Relaxed structures from a DFT study of Cu at the coincidence interface of Rh(111) with Ti-terminated TiN(111)

They can include metastable forms and reference structures, such as a clean host or a free molecule. Learned potentials proposed many of the starting structures, and made any amorphous part.

A periodic cell (CuN39Rh95Ti52), relaxed in r2SCAN with the first 42 atoms held:
187
Lattice="10.7495 0 0 -5.3747 9.3093 0 5.3747 -3.1031 22.6404" pbc="T T T"
N -0.007 6.211 18.443
N 8.236 -2.382 18.465
N 11.131 -1.672 18.489
N 14.062 -0.972 18.465
N 6.213 -0.243 18.474
N 9.096 0.505 18.489
N 11.999 1.18 18.489
N 4.157 1.887 18.52
N 7.029 2.67 18.52
N 9.928 3.368 18.465
N 2.043 4.051 18.474
N 4.915 4.766 18.52
N 7.847 5.515 18.474
Ti 10.742 0.004 19.644
Ti 12.8 -2.107 19.669
Ti 4.987 -1.451 19.657
Ti 7.885 -0.723 19.669
Ti 2.906 0.68 19.663
Ti 5.868 1.402 19.665
Ti 8.7 2.19 19.663
Ti 11.541 2.843 19.669
Ti 3.639 3.527 19.665
Ti 6.594 4.395 19.665
Ti 9.505 5.058 19.657
Ti 1.61 5.716 19.657
Ti 4.495 6.453 19.663
Rh 3.951 -0.752 21.787
Rh 6.628 -0.761 21.791
Rh 9.431 -0.79 21.755
Rh 12.085 -0.733 21.755
Rh 8.003 1.464 21.804
Rh 10.709 1.537 21.755
Rh 2.626 1.647 21.804
Rh 9.418 3.81 21.787
Rh 1.387 3.95 21.791
Rh 8.087 6.134 21.791
Rh -0.007 6.211 21.763
Rh 5.473 6.212 21.804
Rh 2.733 6.264 21.787
Rh 5.28 1.582 21.918
Rh 6.732 3.795 21.918
Rh 4.089 3.946 21.918
Rh -0.028 1.54 1.422
Rh 8.064 1.533 1.408
Rh 2.663 1.558 1.414
Rh 5.389 1.552 1.405
Rh 1.299 3.858 1.438
Rh 4.015 3.864 1.405
Rh 6.703 3.895 1.413
Rh 2.707 6.174 1.446
Rh 5.383 6.224 1.41
Rh -2.69 6.256 1.445
Rh 1.379 8.513 1.439
Rh 4.049 8.52 1.423
Rh -4.034 8.562 1.423
Rh -1.331 8.573 1.445
Rh -1.385 3.873 1.453
Rh -0.003 6.209 1.481
Rh 1.337 0.784 3.615
Rh 4.029 0.792 3.615
Rh 6.716 0.773 3.612
Rh 9.398 0.768 3.615
Rh -0.021 3.095 3.62
Rh 2.682 3.099 3.613
Rh 5.371 3.104 3.604
Rh 8.042 3.098 3.615
Rh -1.358 5.434 3.628
Rh 1.344 5.418 3.628
Rh 4.036 5.42 3.615
Rh 6.712 5.435 3.612
Rh 2.697 7.746 3.62
Rh -2.689 7.775 3.622
Rh 0.005 7.767 3.628
Rh 5.378 7.759 3.615
Rh 2.686 0.008 5.812
Rh 5.381 0.009 5.803
Rh 8.072 0.003 5.804
Rh 10.75 0.001 5.814
Rh 1.339 2.31 5.807
Rh 4.024 2.314 5.811
Rh 6.714 2.334 5.802
Rh 9.399 2.329 5.804
Rh -0.013 4.641 5.793
Rh 2.681 4.627 5.804
Rh 5.362 4.648 5.803
Rh 8.042 4.665 5.801
Rh -1.353 6.993 5.793
Rh 1.35 6.976 5.794
Rh 4.029 6.976 5.808
Rh 6.706 6.992 5.803
Rh -0.002 6.199 7.939
Rh 4.074 -0.763 7.978
Rh 6.755 -0.774 7.976
Rh 9.412 -0.797 8.013
Rh 12.093 -0.764 8.01
Cu 2.694 1.526 8.023
Rh 10.717 1.55 8.007
Rh 5.396 1.555 7.996
Rh 8.049 1.568 8.007
Rh 1.324 3.836 7.974
Rh 4.022 3.846 7.991
Rh 6.689 3.887 7.993
Rh 9.363 3.895 7.978
Rh 2.683 6.151 7.985
Rh 5.359 6.184 8.008
Rh 8.036 6.242 7.97
Rh -1.363 5.513 10.137
Rh 0.09 7.722 10.147
Rh -0.097 3.091 10.246
Rh 1.283 5.356 10.152
Rh -2.639 7.852 10.25
Rh 6.793 0.75 10.274
Rh 9.401 0.731 10.301
Rh 1.308 0.787 10.296
Rh 4.118 0.76 10.27
Rh 2.648 3.013 10.267
Rh 5.369 3.094 10.291
Rh 8.03 3.174 10.26
Rh 3.982 5.355 10.271
Rh 6.701 5.499 10.265
Rh 2.74 7.662 10.25
Rh 5.4 7.77 10.3
Ti 4.867 -1.387 12.39
Ti 7.828 -0.669 12.394
Ti 10.747 0.01 12.404
Ti 2.849 0.74 12.379
Ti 5.746 1.459 12.399
Ti 8.681 2.117 12.385
Ti 0.862 2.871 12.397
Ti 3.745 3.608 12.395
Ti 6.602 4.262 12.398
Ti 9.514 4.929 12.39
Ti 1.717 5.799 12.394
Ti 4.567 6.479 12.387
Ti 7.41 7.132 12.392
N 0.442 4.556 13.538
N -1.671 6.652 13.535
N 1.202 7.436 13.539
N 9.487 -1.168 13.563
N 12.39 -0.493 13.564
N 4.521 0.256 13.582
N 7.421 0.983 13.59
N 10.353 1.685 13.564
N 2.497 2.397 13.591
N 5.364 3.11 13.61
N 8.261 3.805 13.579
N 3.314 5.272 13.582
N 6.18 5.952 13.588
Ti -0.011 6.214 14.742
Ti 11.143 -1.67 14.788
Ti 3.289 -0.957 14.771
Ti 6.188 -0.224 14.773
Ti 9.09 0.498 14.786
Ti 11.994 1.192 14.787
Ti 4.13 1.912 14.781
Ti 7.022 2.641 14.784
Ti 9.926 3.346 14.773
Ti 2.068 4.068 14.77
Ti 4.944 4.778 14.783
Ti 7.843 5.486 14.77
Ti 2.883 6.944 14.774
N 12.802 -2.151 16.022
N 4.951 -1.429 16.012
N 7.844 -0.699 16.023
N 10.742 0.006 16.027
N 2.891 0.712 16.032
N 5.782 1.441 16.043
N 8.681 2.163 16.032
N 11.58 2.869 16.023
N 3.714 3.584 16.043
N 6.603 4.303 16.043
N 9.504 5.018 16.012
N 1.645 5.739 16.012
N 4.529 6.452 16.032
Ti 6.601 -1.898 17.272
Ti 9.491 -1.18 17.266
Ti 12.395 -0.486 17.266
Ti 4.547 0.237 17.285
Ti 7.445 0.971 17.283
Ti 10.34 1.683 17.266
Ti 2.477 2.378 17.283
Ti 5.368 3.108 17.314
Ti 8.265 3.835 17.285
Ti 0.415 4.543 17.272
Ti 3.291 5.254 17.286
Ti 6.181 5.976 17.282
Ti 9.086 6.68 17.271

A periodic cell (CuN39Rh95Ti52), relaxed in r2SCAN with the first 42 atoms held:
187
Lattice="10.7495 0 0 -5.3747 9.3093 0 5.3747 -3.1031 22.6404" pbc="T T T"
N -0.007 6.211 18.443
N 8.236 -2.382 18.465
N 11.131 -1.672 18.489
N 14.062 -0.972 18.465
N 6.213 -0.243 18.474
N 9.096 0.505 18.489
N 11.999 1.18 18.489
N 4.157 1.887 18.52
N 7.029 2.67 18.52
N 9.928 3.368 18.465
N 2.043 4.051 18.474
N 4.915 4.766 18.52
N 7.847 5.515 18.474
Ti 10.742 0.004 19.644
Ti 12.8 -2.107 19.669
Ti 4.987 -1.451 19.657
Ti 7.885 -0.723 19.669
Ti 2.906 0.68 19.663
Ti 5.868 1.402 19.665
Ti 8.7 2.19 19.663
Ti 11.541 2.843 19.669
Ti 3.639 3.527 19.665
Ti 6.594 4.395 19.665
Ti 9.505 5.058 19.657
Ti 1.61 5.716 19.657
Ti 4.495 6.453 19.663
Rh 3.951 -0.752 21.787
Rh 6.628 -0.761 21.791
Rh 9.431 -0.79 21.755
Rh 12.085 -0.733 21.755
Rh 8.003 1.464 21.804
Rh 10.709 1.537 21.755
Rh 2.626 1.647 21.804
Rh 9.418 3.81 21.787
Rh 1.387 3.95 21.791
Rh 8.087 6.134 21.791
Rh -0.007 6.211 21.763
Rh 5.473 6.212 21.804
Rh 2.733 6.264 21.787
Rh 5.28 1.582 21.918
Rh 6.732 3.795 21.918
Rh 4.089 3.946 21.918
Rh -0.029 1.546 1.421
Rh 8.063 1.538 1.408
Rh 2.66 1.56 1.418
Rh 5.391 1.555 1.413
Rh -1.39 3.879 1.445
Rh 1.297 3.862 1.439
Rh 4.016 3.871 1.414
Rh 6.705 3.902 1.405
Rh 2.705 6.179 1.446
Rh 5.383 6.227 1.409
Rh -2.693 6.258 1.438
Rh 1.378 8.515 1.438
Rh 4.048 8.524 1.426
Rh -4.035 8.565 1.423
Rh -1.334 8.576 1.445
Rh -0.005 6.212 1.481
Rh 1.334 0.789 3.615
Rh 4.029 0.795 3.615
Rh 6.716 0.78 3.612
Rh 9.396 0.772 3.613
Rh -0.023 3.101 3.62
Rh 2.679 3.107 3.614
Rh 5.37 3.108 3.608
Rh 8.043 3.105 3.614
Rh -1.361 5.439 3.625
Rh 1.341 5.426 3.627
Rh 4.036 5.425 3.614
Rh 6.712 5.441 3.613
Rh -2.692 7.78 3.62
Rh 0.004 7.77 3.627
Rh 2.698 7.753 3.62
Rh 5.376 7.764 3.616
Rh 2.68 0.009 5.805
Rh 5.388 0.014 5.799
Rh 8.074 0.007 5.807
Rh 10.736 0.004 5.816
Rh 1.333 2.315 5.805
Rh 4.028 2.325 5.807
Rh 6.715 2.337 5.802
Rh 9.396 2.329 5.808
Rh 2.683 4.645 5.798
Rh -0.014 4.654 5.792
Rh 5.358 4.661 5.803
Rh 8.04 4.671 5.798
Rh -1.353 7 5.793
Rh 1.356 6.988 5.797
Rh 4.027 6.989 5.814
Rh 6.695 7.001 5.809
Rh -0.002 6.213 7.939
Rh 6.756 -0.764 7.969
Cu 9.415 -0.784 8.031
Rh 12.099 -0.757 8.012
Rh 4.069 -0.747 7.98
Rh 2.697 1.549 8.006
Rh 5.396 1.567 7.995
Rh 8.05 1.584 8.005
Rh 10.726 1.563 8.008
Rh 1.324 3.846 7.973
Rh 4.024 3.859 7.994
Rh 6.691 3.899 7.996
Rh 9.363 3.908 7.979
Rh 2.679 6.161 7.979
Rh 5.358 6.192 8.007
Rh 8.031 6.247 7.973
Rh 1.278 5.369 10.144
Rh -1.364 5.522 10.138
Rh 0.091 7.733 10.145
Rh 9.395 0.739 10.293
Rh 1.297 0.793 10.298
Rh 4.113 0.766 10.264
Rh 6.793 0.758 10.263
Rh -0.11 3.106 10.254
Rh 2.631 3.05 10.265
Rh 5.372 3.108 10.291
Rh 8.027 3.187 10.267
Rh 3.984 5.378 10.262
Rh 6.702 5.508 10.269
Rh 2.75 7.676 10.255
Rh 5.411 7.779 10.316
Rh -2.635 7.851 10.253
Ti 4.865 -1.392 12.39
Ti 7.827 -0.672 12.389
Ti 10.741 0 12.412
Ti 2.85 0.734 12.383
Ti 5.749 1.459 12.397
Ti 8.69 2.106 12.377
Ti 0.865 2.868 12.392
Ti 3.751 3.603 12.396
Ti 6.607 4.26 12.398
Ti 9.513 4.926 12.391
Ti 1.716 5.796 12.392
Ti 4.564 6.472 12.395
Ti 7.405 7.13 12.393
N 0.443 4.553 13.534
N -1.672 6.649 13.534
N 1.201 7.433 13.537
N 9.484 -1.172 13.567
N 12.387 -0.494 13.566
N 4.521 0.253 13.58
N 7.422 0.98 13.588
N 10.354 1.681 13.564
N 2.499 2.393 13.589
N 5.367 3.107 13.611
N 8.262 3.801 13.579
N 3.315 5.267 13.581
N 6.18 5.951 13.589
Ti -0.012 6.21 14.742
Ti 11.144 -1.673 14.79
Ti 3.289 -0.96 14.771
Ti 6.186 -0.227 14.77
Ti 9.088 0.495 14.787
Ti 11.994 1.192 14.79
Ti 4.133 1.908 14.782
Ti 7.024 2.639 14.782
Ti 9.927 3.343 14.771
Ti 2.069 4.066 14.768
Ti 4.945 4.775 14.784
Ti 7.842 5.485 14.771
Ti 2.882 6.941 14.772
N 12.802 -2.153 16.023
N 4.95 -1.43 16.012
N 7.843 -0.701 16.023
N 10.742 0.005 16.027
N 2.891 0.711 16.032
N 5.783 1.44 16.043
N 8.682 2.162 16.031
N 11.58 2.868 16.022
N 3.714 3.581 16.043
N 6.604 4.301 16.043
N 9.504 5.016 16.012
N 1.644 5.737 16.012
N 4.528 6.45 16.033
Ti 6.601 -1.899 17.272
Ti 9.491 -1.181 17.266
Ti 12.395 -0.486 17.266
Ti 4.547 0.236 17.285
Ti 7.445 0.97 17.283
Ti 10.34 1.682 17.266
Ti 2.476 2.378 17.282
Ti 5.368 3.108 17.314
Ti 8.265 3.834 17.284
Ti 0.415 4.542 17.272
Ti 3.29 5.254 17.286
Ti 6.182 5.975 17.283
Ti 9.086 6.679 17.271

A periodic cell (CuN39Rh95Ti52), relaxed in r2SCAN with the first 42 atoms held:
187
Lattice="10.7495 0 0 -5.3747 9.3093 0 5.3747 -3.1031 22.6404" pbc="T T T"
N -0.007 6.211 18.443
N 8.236 -2.382 18.465
N 11.131 -1.672 18.489
N 14.062 -0.972 18.465
N 6.213 -0.243 18.474
N 9.096 0.505 18.489
N 11.999 1.18 18.489
N 4.157 1.887 18.52
N 7.029 2.67 18.52
N 9.928 3.368 18.465
N 2.043 4.051 18.474
N 4.915 4.766 18.52
N 7.847 5.515 18.474
Ti 10.742 0.004 19.644
Ti 12.8 -2.107 19.669
Ti 4.987 -1.451 19.657
Ti 7.885 -0.723 19.669
Ti 2.906 0.68 19.663
Ti 5.868 1.402 19.665
Ti 8.7 2.19 19.663
Ti 11.541 2.843 19.669
Ti 3.639 3.527 19.665
Ti 6.594 4.395 19.665
Ti 9.505 5.058 19.657
Ti 1.61 5.716 19.657
Ti 4.495 6.453 19.663
Rh 3.951 -0.752 21.787
Rh 6.628 -0.761 21.791
Rh 9.431 -0.79 21.755
Rh 12.085 -0.733 21.755
Rh 8.003 1.464 21.804
Rh 10.709 1.537 21.755
Rh 2.626 1.647 21.804
Rh 9.418 3.81 21.787
Rh 1.387 3.95 21.791
Rh 8.087 6.134 21.791
Rh -0.007 6.211 21.763
Rh 5.473 6.212 21.804
Rh 2.733 6.264 21.787
Rh 5.28 1.582 21.918
Rh 6.732 3.795 21.918
Rh 4.089 3.946 21.918
Rh -0.034 1.549 1.423
Rh 8.059 1.541 1.41
Rh 2.658 1.565 1.411
Rh 5.384 1.559 1.407
Rh -1.395 3.881 1.446
Rh 1.294 3.865 1.441
Rh 4.011 3.871 1.407
Rh 6.701 3.904 1.408
Rh 2.703 6.182 1.448
Rh 5.379 6.229 1.411
Rh -2.696 6.259 1.44
Rh 1.374 8.519 1.439
Rh 4.044 8.527 1.424
Rh -4.039 8.569 1.424
Rh -1.338 8.579 1.445
Rh -0.009 6.214 1.483
Rh 1.328 0.793 3.613
Rh 4.023 0.8 3.615
Rh 6.709 0.785 3.61
Rh 9.389 0.78 3.613
Rh -0.027 3.107 3.624
Rh 2.673 3.111 3.613
Rh 5.361 3.113 3.608
Rh 8.035 3.111 3.618
Rh -1.367 5.446 3.631
Rh 1.336 5.43 3.628
Rh 4.029 5.43 3.616
Rh 6.703 5.445 3.612
Rh -2.698 7.786 3.618
Rh -0.003 7.776 3.625
Rh 2.69 7.757 3.621
Rh 5.37 7.769 3.615
Rh 2.674 0.016 5.804
Rh 5.377 0.021 5.799
Rh 8.063 0.018 5.804
Rh 10.734 0.014 5.814
Rh 1.323 2.327 5.804
Rh 4.019 2.33 5.809
Rh 6.707 2.346 5.805
Rh 9.386 2.344 5.808
Rh 2.671 4.648 5.804
Rh -0.024 4.66 5.797
Rh 5.351 4.665 5.808
Rh 8.031 4.677 5.801
Rh -1.363 7.005 5.79
Rh 1.34 6.991 5.795
Rh 4.018 6.991 5.809
Rh 6.693 7.005 5.807
Rh -0.021 6.221 7.941
Rh 4.052 -0.752 7.963
Rh 6.74 -0.755 7.972
Rh 9.397 -0.777 8.014
Rh 12.087 -0.744 8.018
Rh 2.679 1.559 8.005
Rh 5.379 1.568 8.004
Rh 8.036 1.59 8.01
Rh 10.71 1.57 8.011
Rh 1.308 3.858 7.979
Rh 4.011 3.858 8.002
Rh 6.677 3.904 7.998
Rh 9.347 3.922 7.988
Rh 2.67 6.173 7.982
Rh 5.344 6.205 8.009
Rh 8.02 6.254 7.974
Rh 0.073 7.768 10.145
Cu 4.112 0.81 10.15
Rh 1.259 5.394 10.151
Rh -1.385 5.566 10.16
Rh 2.734 -1.391 10.261
Rh 1.29 0.822 10.296
Rh 6.781 0.766 10.269
Rh 9.394 0.759 10.316
Rh -0.121 3.125 10.257
Rh 2.624 3.059 10.276
Rh 5.352 3.116 10.305
Rh 8.011 3.198 10.273
Rh 3.961 5.375 10.268
Rh 6.681 5.522 10.276
Rh 2.726 7.688 10.253
Rh 5.398 7.799 10.307
Ti 4.879 -1.423 12.395
Ti 7.834 -0.678 12.4
Ti 10.738 -0.001 12.419
Ti 2.827 0.722 12.39
Ti 5.776 1.464 12.395
Ti 8.688 2.118 12.392
Ti 0.863 2.86 12.396
Ti 3.755 3.599 12.403
Ti 6.613 4.26 12.409
Ti 9.521 4.92 12.395
Ti 1.728 5.78 12.402
Ti 4.575 6.47 12.392
Ti 7.417 7.123 12.392
N 4.527 0.248 13.537
N 0.449 4.546 13.544
N -1.668 6.642 13.544
N 1.212 7.422 13.543
N 9.488 -1.176 13.572
N 12.393 -0.494 13.562
N 7.426 0.979 13.594
N 10.353 1.679 13.572
N 2.502 2.385 13.588
N 5.372 3.105 13.616
N 8.267 3.802 13.59
N 3.323 5.263 13.591
N 6.187 5.95 13.595
Ti -0.005 6.205 14.748
Ti 11.15 -1.671 14.79
Ti 3.298 -0.957 14.765
Ti 6.179 -0.227 14.759
Ti 9.09 0.493 14.795
Ti 11.995 1.188 14.792
Ti 4.137 1.9 14.777
Ti 7.026 2.637 14.791
Ti 9.93 3.341 14.779
Ti 2.075 4.056 14.773
Ti 4.95 4.774 14.788
Ti 7.847 5.484 14.776
Ti 2.888 6.938 14.779
N 12.806 -2.152 16.023
N 4.953 -1.432 16.012
N 7.843 -0.702 16.023
N 10.743 0.003 16.03
N 2.895 0.708 16.029
N 5.783 1.437 16.042
N 8.683 2.16 16.036
N 11.583 2.866 16.026
N 3.718 3.577 16.043
N 6.606 4.3 16.046
N 9.507 5.015 16.015
N 1.648 5.733 16.014
N 4.532 6.45 16.034
Ti 6.603 -1.898 17.272
Ti 9.494 -1.183 17.269
Ti 12.397 -0.488 17.266
Ti 4.549 0.235 17.284
Ti 7.445 0.968 17.282
Ti 10.341 1.681 17.267
Ti 2.478 2.376 17.283
Ti 5.368 3.107 17.314
Ti 8.265 3.834 17.287
Ti 0.416 4.542 17.274
Ti 3.29 5.253 17.287
Ti 6.181 5.975 17.285
Ti 9.087 6.679 17.271

A slab (CuN39Rh96Ti52, net moment 9.9 μB), relaxed in r2SCAN with the first 42 atoms held:
188
Lattice="10.7495 0 0 -5.3747 9.3093 0 0 0 33.36" pbc="T T F"
N -0.822 3.368 12.535
N 2.042 4.051 12.544
N -2.903 5.515 12.544
N -0.008 6.21 12.513
N 2.861 6.926 12.535
N -2.062 8.337 12.535
N 0.837 9.066 12.544
N 9.095 0.505 12.559
N 1.25 1.18 12.559
N 4.157 1.887 12.59
N 7.029 2.67 12.59
N 4.915 4.766 12.59
N 5.756 7.637 12.559
Ti 10.742 0.004 13.714
Ti 2.906 0.68 13.732
Ti 5.868 1.401 13.734
Ti 8.7 2.19 13.732
Ti 0.792 2.842 13.739
Ti 3.639 3.526 13.734
Ti 6.594 4.394 13.734
Ti -1.244 5.057 13.727
Ti 1.609 5.716 13.727
Ti 4.495 6.453 13.732
Ti -3.324 7.202 13.739
Ti -0.388 7.858 13.727
Ti 2.509 8.586 13.739
Rh -0.04 1.537 15.825
Rh -0.008 6.21 15.833
Rh 4.056 8.519 15.825
Rh -4.039 8.576 15.825
Rh 8.003 1.464 15.874
Rh 2.625 1.646 15.874
Rh -1.332 3.81 15.857
Rh 1.386 3.95 15.861
Rh -2.662 6.133 15.861
Rh 5.472 6.212 15.874
Rh 2.733 6.264 15.857
Rh 1.253 8.548 15.861
Rh -1.425 8.557 15.857
Rh 5.28 1.582 15.988
Rh 6.731 3.795 15.988
Rh 4.089 3.945 15.988
Cu -0.008 6.21 4.635
Ti 10.741 0.004 6.495
Ti 2.885 0.718 6.5
Ti 5.779 1.436 6.507
Ti 8.677 2.153 6.501
Ti 0.817 2.875 6.495
Ti 3.713 3.585 6.507
Ti 6.607 4.301 6.507
Ti -1.25 5.012 6.519
Ti 1.65 5.734 6.519
Ti 4.538 6.451 6.5
Ti -3.309 7.164 6.495
Ti -0.425 7.885 6.519
Ti 2.467 8.592 6.495
N 4.537 0.255 7.638
N 7.436 0.961 7.629
N -0.417 1.675 7.625
N 2.474 2.388 7.629
N 5.367 3.107 7.636
N 8.252 3.815 7.638
N 0.408 4.537 7.633
N 3.312 5.252 7.638
N 6.191 5.973 7.629
N -1.665 6.687 7.633
N 1.234 7.407 7.633
N 4.124 8.123 7.625
N -3.73 8.832 7.625
Ti 9.088 0.483 8.838
Ti 1.234 1.196 8.838
Ti 4.129 1.912 8.85
Ti 7.021 2.633 8.85
Ti -0.838 3.345 8.845
Ti 2.061 4.058 8.846
Ti 4.951 4.777 8.85
Ti -2.906 5.496 8.845
Ti -0.007 6.21 8.846
Ti 2.889 6.924 8.845
Ti 5.779 7.642 8.838
Ti -2.074 8.362 8.845
Ti 0.822 9.078 8.846
N 10.742 0.004 10.093
N 2.888 0.717 10.098
N 5.782 1.441 10.107
N 8.676 2.156 10.098
N 0.825 2.865 10.091
N 3.716 3.581 10.107
N 6.602 4.3 10.106
N -1.25 5.015 10.091
N 1.649 5.733 10.091
N 4.536 6.449 10.097
N -3.321 7.162 10.091
N -0.422 7.884 10.091
N 2.473 8.604 10.092
Ti -0.411 1.68 11.341
Ti 4.117 8.126 11.341
Ti -3.729 8.825 11.341
Ti 4.551 0.238 11.361
Ti 7.446 0.97 11.358
Ti 2.476 2.375 11.358
Ti 5.367 3.107 11.386
Ti 8.26 3.836 11.361
Ti 0.413 4.539 11.352
Ti 3.289 5.249 11.361
Ti 6.178 5.977 11.358
Ti -1.665 6.682 11.352
Ti 1.229 7.41 11.352
Rh 1.329 0.796 18.114
Rh 6.673 0.759 18.148
Rh 9.391 0.766 18.114
Rh 0.01 3.123 18.119
Rh 2.682 3.154 18.148
Rh -1.328 5.419 18.137
Rh 6.751 5.411 18.149
Rh 1.34 5.463 18.137
Rh -2.688 7.741 18.12
Rh -0.032 7.752 18.137
Rh 2.66 7.769 18.119
Rh 5.386 7.762 18.114
Rh 3.984 0.775 18.155
Rh 5.369 3.108 18.191
Rh 8.081 3.075 18.154
Rh 4.04 5.474 18.155
Rh 2.666 0 20.321
Rh 5.35 0.004 20.332
Rh 8.053 0.007 20.318
Rh 10.744 0.005 20.309
Rh -1.338 2.321 20.32
Rh 1.342 2.334 20.318
Rh 4.017 2.336 20.34
Rh 6.714 2.323 20.34
Rh -2.682 4.644 20.332
Rh 0.005 4.657 20.323
Rh 2.69 4.676 20.332
Rh 5.377 4.665 20.341
Rh -1.357 6.979 20.323
Rh 1.335 6.997 20.323
Rh 4.029 7.003 20.32
Rh 6.713 6.983 20.319
Rh -0.001 1.554 22.526
Rh 2.68 1.554 22.529
Rh 5.37 1.554 22.532
Rh 8.064 1.554 22.529
Rh -1.343 3.881 22.524
Rh 1.341 3.884 22.523
Rh 4.027 3.886 22.532
Rh 6.718 3.883 22.532
Rh -2.69 6.21 22.524
Rh -0.003 6.211 22.52
Rh 2.684 6.216 22.524
Rh 5.371 6.216 22.529
Rh -4.037 8.538 22.526
Rh -1.351 8.536 22.525
Rh 1.339 8.539 22.523
Rh 4.029 8.541 22.526
Rh 1.337 0.78 24.71
Rh 4.024 0.78 24.706
Rh 6.713 0.78 24.706
Rh 9.402 0.781 24.71
Rh -0.003 3.108 24.706
Rh 2.681 3.108 24.706
Rh 5.37 3.109 24.708
Rh 8.059 3.107 24.706
Rh -1.348 5.434 24.704
Rh 1.339 5.437 24.704
Rh 4.026 5.438 24.706
Rh 6.713 5.437 24.706
Rh -2.694 7.762 24.706
Rh -0.007 7.763 24.704
Rh 2.681 7.765 24.706
Rh 5.369 7.764 24.71
Rh -0.001 0.006 26.864
Rh 2.687 0.004 26.862
Rh 5.373 0.005 26.86
Rh 8.06 0.007 26.862
Rh -1.343 2.334 26.862
Rh 1.345 2.332 26.862
Rh 4.031 2.332 26.861
Rh 6.718 2.333 26.861
Rh -2.688 4.66 26.86
Rh 0 4.66 26.858
Rh 2.687 4.66 26.86
Rh 5.373 4.66 26.861
Rh -4.033 6.986 26.862
Rh -1.345 6.986 26.858
Rh 1.342 6.988 26.858
Rh 4.029 6.988 26.862
